Relaxed structures from a DFT study of these cases:
- aniline adsorbed on aminated monoclinic HfO2(001), with 3.8 bridging NH2 and 3.8 bridging OH per nm²
- the reaction aniline → NHPh* + H* (by N-H scission) on aminated monoclinic HfO2(001), with 3.8 bridging NH2 and 3.8 bridging OH per nm²
- the reaction NH2* + aniline → NHPh* + NH3 on aminated monoclinic HfO2(001), with 3.8 bridging NH2 and 3.8 bridging OH per nm²

They can include metastable forms and reference structures, such as a clean host or a free molecule. Learned potentials proposed many of the starting structures, and made any amorphous part.

A slab (C6H31Hf32N9O64), relaxed in r2SCAN+rVV10 with the first 40 atoms held:
142
Lattice="10.179 0 0 0 10.3684 0 0 0 32.5" pbc="T T F"
H 4.284 1.05 6.001
H 9.374 1.047 6
H 4.287 6.232 6
H 9.374 6.232 6.001
H 3.098 2.048 6.49
H 8.188 2.046 6.488
H 3.101 7.232 6.486
H 8.187 7.23 6.488
N 3.767 1.36 6.815
N 8.857 1.359 6.814
N 3.769 6.544 6.813
N 8.856 6.543 6.814
O 4.429 3.962 7.258
O 9.518 3.962 7.258
O 4.428 9.146 7.258
O 9.518 9.146 7.258
H 0.518 0.019 7.366
H 5.608 0.019 7.366
H 0.519 5.203 7.366
H 5.607 5.203 7.37
O 1.145 0.739 7.639
O 6.234 0.739 7.64
O 1.146 5.924 7.638
O 6.234 5.924 7.642
Hf 2.993 4.974 8.156
Hf 8.082 4.974 8.157
Hf 2.992 10.158 8.157
Hf 8.082 10.158 8.157
Hf 5.071 2.412 8.382
Hf 10.161 2.412 8.382
Hf 5.071 7.597 8.382
Hf 10.16 7.596 8.382
O 1.775 3.385 8.637
O 6.864 3.384 8.637
O 1.775 8.568 8.637
O 6.864 8.569 8.637
O 3.574 1.24 9.471
O 8.664 1.239 9.47
O 3.574 6.424 9.47
O 8.663 6.423 9.471
O 4.038 3.897 9.772
O 9.128 3.896 9.772
O 4.036 9.082 9.778
O 9.132 9.082 9.773
O 0.784 1.689 10.329
O 5.869 1.693 10.33
O 0.781 6.875 10.327
O 5.87 6.878 10.33
Hf 2.466 2.776 10.657
Hf 7.554 2.774 10.654
Hf 2.46 7.964 10.66
Hf 7.553 7.961 10.654
Hf 4.697 0.223 11.111
Hf 9.796 0.219 11.114
Hf 4.694 5.409 11.108
Hf 9.786 5.406 11.106
O 1.318 4.298 11.366
O 6.409 4.301 11.361
O 1.327 9.486 11.38
O 6.415 9.494 11.356
O 8.222 1.332 12.049
O 3.125 6.522 12.046
O 8.217 6.517 12.042
O 3.125 1.333 12.057
O 3.623 3.836 12.324
O 8.71 3.838 12.325
O 3.628 9.031 12.344
O 8.719 9.023 12.325
O 0.344 0.866 13.027
O 5.429 0.863 13.016
O 5.419 6.045 13.014
O 0.341 6.053 13.007
Hf 2.057 4.948 13.262
Hf 7.14 4.949 13.256
Hf 2.074 10.142 13.296
Hf 7.143 10.127 13.261
Hf 4.281 2.396 13.724
Hf 9.367 2.396 13.715
Hf 4.285 7.593 13.725
Hf 9.388 7.588 13.71
O 0.876 3.473 14.032
O 5.979 3.465 14.028
O 0.908 8.646 14.028
O 6.012 8.609 13.99
O 2.712 1.288 14.641
O 7.783 1.272 14.615
O 2.704 6.465 14.607
O 7.812 6.454 14.599
O 3.179 3.942 14.882
O 8.268 3.937 14.89
O 3.205 9.145 14.946
O 8.287 9.123 14.892
O 4.957 1.831 15.747
O 4.975 6.979 15.737
O 10.055 6.998 15.741
O 10.013 1.828 15.754
Hf 6.784 7.903 15.949
Hf 1.654 2.758 15.975
Hf 6.763 2.761 15.969
Hf 1.682 7.949 15.975
Hf 8.831 0.206 16.223
Hf 3.744 5.392 16.21
Hf 8.854 5.387 16.21
Hf 3.75 0.262 16.337
O 5.628 9.577 16.584
O 5.611 4.442 16.69
O 0.522 4.457 16.705
O 0.504 9.63 16.677
H 6.257 10.297 16.841
H 1.127 0 16.951
H 1.153 5.172 16.992
H 6.234 5.161 16.978
O 2.196 1.206 17.141
O 7.365 1.203 17.147
O 2.318 6.406 17.132
O 7.416 6.383 17.133
N 2.973 3.805 17.509
N 8.075 3.805 17.545
N 8.069 8.985 17.546
N 2.953 8.975 17.592
H 3.679 3.137 17.79
H 8.744 3.121 17.88
H 3.572 8.228 17.887
H 8.742 8.294 17.857
H 5.791 0.904 18.414
H 2.491 4.068 18.361
H 7.582 4.164 18.354
H 2.378 9.211 18.393
H 7.538 9.258 18.365
N 4.795 0.779 18.61
H 4.63 10.19 18.904
H 6.139 2.883 19.452
C 4.346 1.719 19.573
H 2.442 0.775 19.861
C 5.152 2.809 19.897
C 3.079 1.604 20.142
C 4.687 3.786 20.766
C 2.626 2.578 21.019
H 5.319 4.635 21.004
C 3.422 3.677 21.329
H 1.638 2.484 21.454
H 3.057 4.439 22.007

A slab (C6H31Hf32N9O64), relaxed in r2SCAN+rVV10 with the first 40 atoms held:
142
Lattice="10.179 0 0 0 10.3684 0 0 0 32.5" pbc="T T F"
H 4.284 1.05 6.001
H 9.374 1.047 6
H 4.287 6.232 6
H 9.374 6.232 6.001
H 3.098 2.048 6.49
H 8.188 2.046 6.488
H 3.101 7.232 6.486
H 8.187 7.23 6.488
N 3.767 1.36 6.815
N 8.857 1.359 6.814
N 3.769 6.544 6.813
N 8.856 6.543 6.814
O 4.429 3.962 7.258
O 9.518 3.962 7.258
O 4.428 9.146 7.258
O 9.518 9.146 7.258
H 0.518 0.019 7.366
H 5.608 0.019 7.366
H 0.519 5.203 7.366
H 5.607 5.203 7.37
O 1.145 0.739 7.639
O 6.234 0.739 7.64
O 1.146 5.924 7.638
O 6.234 5.924 7.642
Hf 2.993 4.974 8.156
Hf 8.082 4.974 8.157
Hf 2.992 10.158 8.157
Hf 8.082 10.158 8.157
Hf 5.071 2.412 8.382
Hf 10.161 2.412 8.382
Hf 5.071 7.597 8.382
Hf 10.16 7.596 8.382
O 1.775 3.385 8.637
O 6.864 3.384 8.637
O 1.775 8.568 8.637
O 6.864 8.569 8.637
O 3.574 1.24 9.471
O 8.664 1.239 9.47
O 3.574 6.424 9.47
O 8.663 6.423 9.471
O 4.038 3.897 9.773
O 9.129 3.896 9.771
O 4.037 9.083 9.777
O 9.131 9.082 9.773
O 0.784 1.69 10.33
O 5.869 1.693 10.33
O 0.781 6.875 10.327
O 5.87 6.877 10.33
Hf 2.466 2.775 10.658
Hf 7.554 2.773 10.653
Hf 2.46 7.964 10.659
Hf 7.554 7.961 10.654
Hf 4.696 0.224 11.111
Hf 9.796 0.218 11.114
Hf 4.695 5.408 11.108
Hf 9.786 5.406 11.106
O 1.32 4.299 11.365
O 6.408 4.3 11.362
O 1.327 9.486 11.379
O 6.414 9.494 11.356
O 8.222 1.332 12.048
O 3.125 6.521 12.044
O 8.217 6.516 12.042
O 3.124 1.333 12.059
O 3.623 3.835 12.329
O 8.71 3.838 12.323
O 3.627 9.031 12.339
O 8.718 9.021 12.324
O 0.342 0.864 13.027
O 5.428 0.865 13.018
O 5.419 6.044 13.013
O 0.342 6.051 13.007
Hf 2.059 4.948 13.262
Hf 7.139 4.949 13.258
Hf 2.073 10.141 13.296
Hf 7.144 10.127 13.26
Hf 4.279 2.394 13.73
Hf 9.368 2.398 13.712
Hf 4.286 7.596 13.72
Hf 9.387 7.585 13.711
O 0.879 3.47 14.028
O 5.976 3.467 14.034
O 0.907 8.644 14.025
O 6.012 8.61 13.988
O 2.71 1.285 14.645
O 7.783 1.275 14.612
O 2.708 6.465 14.603
O 7.81 6.453 14.6
O 3.178 3.942 14.891
O 8.27 3.939 14.89
O 3.208 9.142 14.935
O 8.287 9.124 14.887
O 4.978 6.978 15.733
O 10.05 6.998 15.744
O 4.956 1.834 15.761
O 10.013 1.833 15.751
Hf 1.651 2.757 15.974
Hf 6.768 2.755 15.968
Hf 1.682 7.95 15.975
Hf 6.786 7.906 15.952
Hf 8.833 0.207 16.216
Hf 3.746 5.405 16.205
Hf 8.85 5.387 16.216
Hf 3.749 0.247 16.341
O 5.631 9.574 16.587
O 5.605 4.433 16.709
O 0.523 4.454 16.708
O 0.508 9.64 16.661
H 6.253 10.292 16.867
H 1.127 0.002 16.956
H 1.154 5.176 16.983
H 6.232 5.152 16.991
O 7.364 1.195 17.146
O 2.312 6.397 17.124
O 7.411 6.382 17.135
O 2.205 1.223 17.15
N 2.979 3.821 17.524
N 8.076 3.796 17.543
N 8.088 8.981 17.536
N 2.931 8.973 17.562
H 3.712 3.166 17.752
H 8.768 8.294 17.841
H 8.75 3.108 17.859
H 3.601 8.283 17.883
H 5.745 0.971 18.444
H 2.507 4.076 18.383
H 7.569 4.11 18.362
H 2.411 9.256 18.386
H 7.588 9.277 18.365
N 4.731 0.957 18.577
H 4.422 1.914 18.696
H 5.94 9.157 19.562
C 4.321 0.192 19.701
H 2.571 1.386 20.027
C 5.038 9.434 20.094
C 3.141 0.526 20.363
C 4.575 8.648 21.141
H 5.14 7.771 21.436
C 2.686 10.104 21.409
C 3.399 8.977 21.804
H 1.766 0.001 21.916
H 3.041 8.361 22.619

A slab (C6H31Hf32N9O64), relaxed in r2SCAN+rVV10 with the first 40 atoms held:
142
Lattice="10.179 0 0 0 10.3684 0 0 0 32.5" pbc="T T F"
H 4.284 1.05 6.001
H 9.374 1.047 6
H 4.287 6.232 6
H 9.374 6.232 6.001
H 3.098 2.048 6.49
H 8.188 2.046 6.488
H 3.101 7.232 6.486
H 8.187 7.23 6.488
N 3.767 1.36 6.815
N 8.857 1.359 6.814
N 3.769 6.544 6.813
N 8.856 6.543 6.814
O 4.429 3.962 7.258
O 9.518 3.962 7.258
O 4.428 9.146 7.258
O 9.518 9.146 7.258
H 0.518 0.019 7.366
H 5.608 0.019 7.366
H 0.519 5.203 7.366
H 5.607 5.203 7.37
O 1.145 0.739 7.639
O 6.234 0.739 7.64
O 1.146 5.924 7.638
O 6.234 5.924 7.642
Hf 2.993 4.974 8.156
Hf 8.082 4.974 8.157
Hf 2.992 10.158 8.157
Hf 8.082 10.158 8.157
Hf 5.071 2.412 8.382
Hf 10.161 2.412 8.382
Hf 5.071 7.597 8.382
Hf 10.16 7.596 8.382
O 1.775 3.385 8.637
O 6.864 3.384 8.637
O 1.775 8.568 8.637
O 6.864 8.569 8.637
O 3.574 1.24 9.471
O 8.664 1.239 9.47
O 3.574 6.424 9.47
O 8.663 6.423 9.471
O 4.038 3.897 9.774
O 9.128 3.897 9.775
O 4.038 9.083 9.775
O 9.128 9.081 9.774
O 0.783 1.689 10.327
O 5.871 1.691 10.329
O 0.782 6.873 10.326
O 5.871 6.875 10.329
Hf 2.464 2.775 10.657
Hf 7.553 2.776 10.656
Hf 2.463 7.961 10.656
Hf 7.553 7.961 10.656
Hf 4.697 0.223 11.111
Hf 9.788 0.222 11.111
Hf 4.698 5.407 11.109
Hf 9.786 5.407 11.11
O 1.319 4.299 11.37
O 6.41 4.299 11.369
O 1.32 9.483 11.372
O 6.411 9.488 11.366
O 8.219 1.334 12.047
O 3.128 6.518 12.046
O 8.217 6.518 12.046
O 3.126 1.334 12.05
O 3.625 3.839 12.332
O 8.714 3.84 12.333
O 3.624 9.025 12.331
O 8.716 9.025 12.33
O 0.343 0.873 13.014
O 5.428 0.869 13.018
O 0.342 6.057 13.012
O 5.428 6.051 13.014
Hf 7.146 4.95 13.268
Hf 2.056 4.951 13.266
Hf 2.06 10.137 13.272
Hf 7.145 10.132 13.268
Hf 4.288 2.404 13.726
Hf 9.373 2.399 13.721
Hf 4.288 7.587 13.719
Hf 9.38 7.589 13.721
O 0.888 3.471 14.036
O 5.98 3.469 14.038
O 5.989 8.641 14.02
O 0.895 8.655 14.037
O 2.709 1.279 14.623
O 7.795 1.276 14.611
O 2.708 6.465 14.609
O 7.802 6.46 14.608
O 3.185 3.944 14.9
O 8.276 3.938 14.904
O 3.195 9.131 14.903
O 8.278 9.123 14.897
O 4.962 7.001 15.748
O 4.958 1.826 15.765
O 10.053 1.813 15.751
O 10.051 7.003 15.753
Hf 1.672 2.768 15.978
Hf 6.768 2.764 15.991
Hf 1.681 7.942 15.987
Hf 6.772 7.936 15.977
Hf 3.755 0.214 16.24
Hf 8.836 0.211 16.227
Hf 3.749 5.403 16.224
Hf 8.841 5.398 16.227
O 0.523 4.452 16.693
O 5.609 4.454 16.699
O 0.518 9.632 16.698
O 5.62 9.632 16.653
H 1.146 5.169 16.99
H 6.231 5.172 16.994
H 6.223 10.336 17.001
H 1.142 10.352 16.981
O 2.297 1.228 17.147
O 7.417 1.238 17.139
O 2.309 6.404 17.135
O 7.403 6.407 17.135
N 2.977 3.822 17.549
N 2.978 8.997 17.548
N 8.069 3.83 17.564
N 8.064 9.004 17.555
H 3.672 3.148 17.846
H 8.731 3.136 17.89
H 3.668 8.329 17.872
H 8.728 8.308 17.873
H 2.483 4.118 18.383
H 7.552 4.144 18.377
H 2.476 9.3 18.375
H 7.511 9.266 18.365
H 4.649 1.794 19.015
H 2.22 1.261 19.078
H 6.864 0.851 19.434
C 4.747 0.928 19.664
C 6.007 0.406 19.926
N 2.359 0.945 20.037
C 3.605 0.393 20.278
H 1.583 0.405 20.389
C 6.161 9.699 20.795
H 7.143 9.294 21.003
C 3.772 9.683 21.157
C 5.031 9.161 21.407
H 2.9 9.252 21.639
H 5.131 8.324 22.088

A slab (C6H31Hf32N9O64), relaxed in r2SCAN+rVV10 with the first 40 atoms held:
142
Lattice="10.179 0 0 0 10.3684 0 0 0 32.5" pbc="T T F"
H 4.284 1.05 6.001
H 9.374 1.047 6
H 4.287 6.232 6
H 9.374 6.232 6.001
H 3.098 2.048 6.49
H 8.188 2.046 6.488
H 3.101 7.232 6.486
H 8.187 7.23 6.488
N 3.767 1.36 6.815
N 8.857 1.359 6.814
N 3.769 6.544 6.813
N 8.856 6.543 6.814
O 4.429 3.962 7.258
O 9.518 3.962 7.258
O 4.428 9.146 7.258
O 9.518 9.146 7.258
H 0.518 0.019 7.366
H 5.608 0.019 7.366
H 0.519 5.203 7.366
H 5.607 5.203 7.37
O 1.145 0.739 7.639
O 6.234 0.739 7.64
O 1.146 5.924 7.638
O 6.234 5.924 7.642
Hf 2.993 4.974 8.156
Hf 8.082 4.974 8.157
Hf 2.992 10.158 8.157
Hf 8.082 10.158 8.157
Hf 5.071 2.412 8.382
Hf 10.161 2.412 8.382
Hf 5.071 7.597 8.382
Hf 10.16 7.596 8.382
O 1.775 3.385 8.637
O 6.864 3.384 8.637
O 1.775 8.568 8.637
O 6.864 8.569 8.637
O 3.574 1.24 9.471
O 8.664 1.239 9.47
O 3.574 6.424 9.47
O 8.663 6.423 9.471
O 4.039 3.898 9.773
O 9.128 3.896 9.772
O 4.036 9.082 9.779
O 9.13 9.081 9.773
O 0.784 1.69 10.329
O 5.871 1.688 10.327
O 0.781 6.876 10.327
O 5.873 6.873 10.326
Hf 2.466 2.776 10.657
Hf 7.553 2.775 10.654
Hf 2.46 7.962 10.66
Hf 7.554 7.96 10.655
Hf 4.695 0.225 11.112
Hf 9.796 0.219 11.112
Hf 4.696 5.409 11.109
Hf 9.785 5.406 11.107
O 1.321 4.3 11.364
O 6.404 4.297 11.369
O 1.328 9.487 11.377
O 6.406 9.482 11.367
O 8.223 1.332 12.042
O 3.126 6.52 12.045
O 8.217 6.518 12.045
O 3.124 1.332 12.056
O 3.624 3.836 12.328
O 8.708 3.841 12.324
O 3.626 9.03 12.347
O 8.716 9.022 12.325
O 0.343 0.863 13.022
O 5.432 0.873 13.011
O 0.34 6.05 13.009
O 5.425 6.058 13.014
Hf 2.059 4.95 13.26
Hf 7.138 4.946 13.266
Hf 2.069 10.139 13.293
Hf 7.144 10.129 13.262
Hf 4.283 2.396 13.728
Hf 9.367 2.397 13.709
Hf 4.289 7.596 13.728
Hf 9.378 7.582 13.713
O 0.884 3.469 14.023
O 5.972 3.471 14.042
O 0.908 8.638 14.023
O 5.988 8.647 14.033
O 2.716 1.283 14.64
O 7.786 1.274 14.598
O 2.71 6.466 14.606
O 7.802 6.456 14.606
O 3.179 3.943 14.888
O 8.272 3.935 14.892
O 3.203 9.144 14.949
O 8.28 9.116 14.888
O 10.026 1.827 15.732
O 4.972 6.986 15.748
O 10.055 6.989 15.741
O 4.953 1.819 15.764
Hf 6.771 2.745 15.986
Hf 1.652 2.757 15.964
Hf 1.678 7.938 15.967
Hf 6.778 7.928 15.979
Hf 8.839 0.205 16.21
Hf 3.754 5.396 16.209
Hf 8.846 5.385 16.218
Hf 3.751 0.245 16.329
O 0.53 4.449 16.702
O 5.611 4.441 16.71
O 0.514 9.625 16.66
O 5.607 9.586 16.696
H 1.132 0 16.936
H 1.159 5.168 16.984
H 6.239 5.16 16.99
H 6.216 10.3 17.015
O 2.185 1.2 17.134
O 7.407 1.21 17.124
O 2.32 6.392 17.132
O 7.412 6.393 17.137
N 3.005 3.791 17.523
N 8.085 3.808 17.543
N 8.086 8.991 17.54
N 2.921 8.963 17.596
H 3.751 3.146 17.751
H 8.738 3.102 17.865
H 3.547 8.23 17.91
H 8.757 8.302 17.856
H 2.531 4.044 18.383
H 7.554 4.093 18.356
H 2.291 9.163 18.366
H 7.592 9.322 18.361
N 4.305 0.88 18.792
H 3.532 1.528 18.893
H 3.949 10.317 18.984
H 5.162 3.314 19.484
C 5.433 1.183 19.586
C 5.778 2.504 19.862
H 5.94 9.489 19.883
C 6.228 0.149 20.078
C 6.916 2.781 20.606
C 7.373 0.435 20.807
H 7.173 3.812 20.822
C 7.728 1.753 21.071
H 7.986 9.99 21.177
H 8.618 1.976 21.645

A slab (C6H31Hf32N9O64), relaxed in r2SCAN+rVV10 with the first 40 atoms held:
142
Lattice="10.179 0 0 0 10.3684 0 0 0 32.5" pbc="T T F"
H 4.284 1.05 6.001
H 9.374 1.047 6
H 4.287 6.232 6
H 9.374 6.232 6.001
H 3.098 2.048 6.49
H 8.188 2.046 6.488
H 3.101 7.232 6.486
H 8.187 7.23 6.488
N 3.767 1.36 6.815
N 8.857 1.359 6.814
N 3.769 6.544 6.813
N 8.856 6.543 6.814
O 4.429 3.962 7.258
O 9.518 3.962 7.258
O 4.428 9.146 7.258
O 9.518 9.146 7.258
H 0.518 0.019 7.366
H 5.608 0.019 7.366
H 0.519 5.203 7.366
H 5.607 5.203 7.37
O 1.145 0.739 7.639
O 6.234 0.739 7.64
O 1.146 5.924 7.638
O 6.234 5.924 7.642
Hf 2.993 4.974 8.156
Hf 8.082 4.974 8.157
Hf 2.992 10.158 8.157
Hf 8.082 10.158 8.157
Hf 5.071 2.412 8.382
Hf 10.161 2.412 8.382
Hf 5.071 7.597 8.382
Hf 10.16 7.596 8.382
O 1.775 3.385 8.637
O 6.864 3.384 8.637
O 1.775 8.568 8.637
O 6.864 8.569 8.637
O 3.574 1.24 9.471
O 8.664 1.239 9.47
O 3.574 6.424 9.47
O 8.663 6.423 9.471
O 4.039 3.898 9.773
O 9.128 3.897 9.775
O 4.038 9.082 9.775
O 9.128 9.081 9.774
O 0.783 1.689 10.327
O 5.872 1.69 10.327
O 0.782 6.873 10.327
O 5.871 6.875 10.329
Hf 2.465 2.776 10.656
Hf 7.553 2.776 10.657
Hf 2.464 7.959 10.657
Hf 7.553 7.96 10.657
Hf 4.698 0.223 11.11
Hf 9.787 0.223 11.109
Hf 4.698 5.407 11.111
Hf 9.786 5.407 11.11
O 1.319 4.299 11.369
O 6.41 4.3 11.37
O 1.318 9.481 11.37
O 6.41 9.484 11.369
O 3.128 1.332 12.045
O 8.217 1.332 12.046
O 3.127 6.517 12.049
O 8.217 6.517 12.047
O 3.625 3.839 12.328
O 8.714 3.839 12.332
O 3.623 9.023 12.332
O 8.714 9.022 12.332
O 0.34 0.869 13.013
O 5.43 0.869 13.013
O 0.34 6.055 13.015
O 5.429 6.053 13.017
Hf 2.055 4.948 13.268
Hf 7.148 4.95 13.272
Hf 2.056 10.134 13.268
Hf 7.147 10.134 13.268
Hf 4.29 2.403 13.719
Hf 9.377 2.402 13.722
Hf 4.285 7.584 13.723
Hf 9.376 7.586 13.723
O 0.894 3.464 14.03
O 5.986 3.466 14.033
O 0.89 8.654 14.04
O 5.979 8.653 14.033
O 2.712 1.277 14.608
O 7.799 1.278 14.611
O 2.701 6.461 14.618
O 7.804 6.463 14.612
O 3.19 3.94 14.892
O 8.281 3.942 14.906
O 3.185 9.124 14.903
O 8.276 9.125 14.9
O 4.961 1.819 15.754
O 10.053 1.814 15.751
O 4.955 7.004 15.751
O 10.053 7.003 15.766
Hf 1.682 2.753 15.983
Hf 6.77 2.758 15.99
Hf 1.678 7.95 15.985
Hf 6.763 7.946 15.983
Hf 3.752 0.216 16.226
Hf 8.839 0.214 16.227
Hf 3.753 5.388 16.221
Hf 8.838 5.396 16.239
O 0.526 4.442 16.679
O 5.611 4.456 16.68
O 0.524 9.634 16.697
O 5.611 9.636 16.695
H 1.141 5.147 17
H 6.234 5.177 16.971
H 1.145 10.354 16.992
H 6.235 10.354 16.988
O 2.312 1.218 17.135
O 7.401 1.22 17.136
O 7.378 6.404 17.124
O 2.327 6.418 17.155
N 2.989 3.815 17.545
N 8.061 3.819 17.557
N 2.982 9.009 17.561
N 8.067 9.005 17.556
H 3.667 3.122 17.839
H 8.742 3.143 17.884
H 3.659 8.327 17.88
H 8.748 8.332 17.886
H 2.478 4.091 18.381
H 7.57 4.145 18.382
H 2.47 9.322 18.378
H 7.559 9.323 18.374
H 9.992 6.68 18.652
H 2.096 6.153 19.068
H 7.669 6.734 19.474
C 9.745 6.28 19.636
N 1.882 5.636 19.917
C 8.444 6.333 20.117
C 0.599 5.746 20.418
H 2.624 5.607 20.597
C 8.142 5.858 21.388
C 0.285 5.273 21.699
H 7.127 5.901 21.763
C 9.164 5.332 22.173
H 1.072 4.849 22.314
H 8.946 4.958 23.167

A slab (C6H31Hf32N9O64), relaxed in r2SCAN+rVV10 with the first 40 atoms held:
142
Lattice="10.179 0 0 0 10.3684 0 0 0 32.5" pbc="T T F"
H 4.284 1.05 6.001
H 9.374 1.047 6
H 4.287 6.232 6
H 9.374 6.232 6.001
H 3.098 2.048 6.49
H 8.188 2.046 6.488
H 3.101 7.232 6.486
H 8.187 7.23 6.488
N 3.767 1.36 6.815
N 8.857 1.359 6.814
N 3.769 6.544 6.813
N 8.856 6.543 6.814
O 4.429 3.962 7.258
O 9.518 3.962 7.258
O 4.428 9.146 7.258
O 9.518 9.146 7.258
H 0.518 0.019 7.366
H 5.608 0.019 7.366
H 0.519 5.203 7.366
H 5.607 5.203 7.37
O 1.145 0.739 7.639
O 6.234 0.739 7.64
O 1.146 5.924 7.638
O 6.234 5.924 7.642
Hf 2.993 4.974 8.156
Hf 8.082 4.974 8.157
Hf 2.992 10.158 8.157
Hf 8.082 10.158 8.157
Hf 5.071 2.412 8.382
Hf 10.161 2.412 8.382
Hf 5.071 7.597 8.382
Hf 10.16 7.596 8.382
O 1.775 3.385 8.637
O 6.864 3.384 8.637
O 1.775 8.568 8.637
O 6.864 8.569 8.637
O 3.574 1.24 9.471
O 8.664 1.239 9.47
O 3.574 6.424 9.47
O 8.663 6.423 9.471
O 4.039 3.897 9.771
O 9.128 3.897 9.772
O 4.042 9.082 9.773
O 9.126 9.081 9.778
O 0.78 1.693 10.33
O 5.873 1.689 10.329
O 0.781 6.877 10.328
O 5.87 6.876 10.328
Hf 2.465 2.774 10.654
Hf 7.555 2.775 10.656
Hf 2.465 7.961 10.654
Hf 7.55 7.964 10.661
Hf 4.707 0.219 11.114
Hf 9.787 0.223 11.111
Hf 4.697 5.406 11.106
Hf 9.784 5.408 11.108
O 1.319 4.301 11.361
O 6.408 4.298 11.365
O 1.326 9.493 11.356
O 6.416 9.486 11.38
O 3.132 1.331 12.049
O 3.128 6.516 12.042
O 8.215 6.521 12.046
O 8.215 1.333 12.056
O 3.621 3.837 12.324
O 8.712 3.835 12.323
O 3.629 9.022 12.325
O 8.717 9.03 12.344
O 0.339 0.862 13.015
O 5.433 0.865 13.027
O 0.329 6.044 13.014
O 5.431 6.052 13.007
Hf 2.05 4.948 13.257
Hf 7.147 4.948 13.261
Hf 2.055 10.127 13.261
Hf 7.163 10.141 13.296
Hf 4.277 2.396 13.715
Hf 9.37 2.395 13.723
Hf 4.298 7.586 13.71
Hf 9.375 7.593 13.725
O 0.89 3.463 14.027
O 5.966 3.472 14.031
O 0.922 8.608 13.989
O 5.998 8.645 14.028
O 2.693 1.272 14.615
O 7.802 1.288 14.641
O 2.722 6.453 14.599
O 7.793 6.465 14.607
O 3.179 3.937 14.891
O 8.269 3.942 14.88
O 3.198 9.123 14.891
O 8.295 9.145 14.945
O 10.047 1.829 15.747
O 4.965 6.997 15.741
O 10.065 6.98 15.737
O 4.924 1.828 15.753
Hf 1.695 7.903 15.95
Hf 1.674 2.759 15.97
Hf 6.744 2.757 15.974
Hf 6.772 7.948 15.975
Hf 3.742 0.205 16.223
Hf 3.763 5.386 16.211
Hf 8.834 5.392 16.209
Hf 8.84 0.261 16.336
O 0.539 9.577 16.584
O 0.522 4.442 16.687
O 5.611 4.455 16.704
O 5.594 9.63 16.676
H 1.168 10.297 16.842
H 6.217 0.001 16.95
H 1.146 5.16 16.977
H 6.241 5.17 16.992
O 2.276 1.202 17.148
O 7.286 1.206 17.141
O 2.325 6.382 17.134
O 7.409 6.407 17.132
N 2.986 3.804 17.547
N 8.063 3.806 17.506
N 2.98 8.984 17.546
N 8.042 8.975 17.592
H 8.769 3.138 17.789
H 3.657 3.123 17.885
H 8.659 8.228 17.889
H 3.655 8.294 17.856
H 0.701 0.887 18.425
H 7.582 4.072 18.358
H 2.491 4.164 18.354
H 7.465 9.212 18.392
H 2.45 9.255 18.365
N 9.882 0.775 18.616
H 9.699 10.191 18.913
H 1.073 2.862 19.457
C 9.437 1.73 19.567
H 7.514 0.82 19.84
C 0.079 2.81 19.889
C 8.162 1.641 20.121
C 9.797 3.807 20.738
C 7.712 2.637 20.975
H 0.26 4.647 20.974
C 8.52 3.727 21.283
H 6.713 2.568 21.391
H 8.159 4.505 21.943
